Relaxed structures: PtSSe on MoTeS

In the stack, the two sheets are strained by up to about 3% to share a cell.

The stack (Mo13Pt12S25Se12Te13), relaxed in r2SCAN+rVV10:
75
Lattice="12.2937 0 0 -6.1468 10.6466 0 0 0 23.3378" pbc="T T F"
Te 7.093 0.273 7.022
Te 3.783 1.092 7.021
Te 0.473 1.911 7.02
Te 9.456 2.73 7.022
Te 6.147 3.549 7.022
Te 2.837 4.367 7.022
Te -0.473 5.187 7.022
Te 8.511 6.006 7.021
Te 5.201 6.824 7.021
Te 1.891 7.643 7.022
Te -1.418 8.463 7.021
Te -4.728 9.281 7.019
Te 4.255 10.101 7.02
Mo 12.292 0 8.886
Mo 8.982 0.818 8.889
Mo 5.675 1.638 8.891
Mo 2.363 2.458 8.888
Mo -0.948 3.277 8.888
Mo 8.038 4.095 8.89
Mo 4.729 4.911 8.89
Mo 1.418 5.732 8.889
Mo -1.89 6.553 8.889
Mo 7.094 7.37 8.886
Mo 3.783 8.187 8.887
Mo 0.474 9.009 8.889
Mo -2.836 9.83 8.887
S 7.091 0.271 10.344
S 3.779 1.097 10.338
S 0.466 1.911 10.334
S 9.455 2.727 10.342
S 6.149 3.549 10.347
S 2.835 4.368 10.344
S -0.474 5.188 10.345
S 8.517 6.008 10.339
S 5.207 6.821 10.334
S 1.892 7.64 10.343
S -1.416 8.467 10.34
S -4.728 9.285 10.326
S 4.254 10.094 10.333
Se 4.412 0.167 13.727
Se 10.555 0.177 13.732
Se 1.342 1.945 13.73
Se 7.482 1.946 13.723
Se -1.737 3.719 13.724
Se 4.409 3.718 13.723
Se 1.335 5.494 13.722
Se 7.477 5.49 13.727
Se -1.74 7.263 13.726
Se 4.403 7.271 13.73
Se -4.813 9.039 13.737
Se 1.333 9.045 13.724
Pt 0.31 0.171 15.119
Pt 6.458 0.17 15.116
Pt 3.385 1.944 15.117
Pt 9.53 1.947 15.117
Pt 0.31 3.721 15.115
Pt 6.456 3.719 15.116
Pt -2.763 5.493 15.115
Pt 3.383 5.493 15.115
Pt 0.31 7.268 15.114
Pt 6.455 7.267 15.119
Pt -2.762 9.041 15.118
Pt 3.382 9.043 15.117
S 2.359 0.17 16.369
S 8.505 0.172 16.37
S -0.715 1.946 16.369
S 5.434 1.944 16.37
S 2.36 3.718 16.368
S 8.505 3.719 16.369
S -0.716 5.494 16.367
S 5.43 5.492 16.369
S -3.788 7.267 16.369
S 2.359 7.268 16.367
S -0.713 9.043 16.368
S 5.432 9.043 16.369
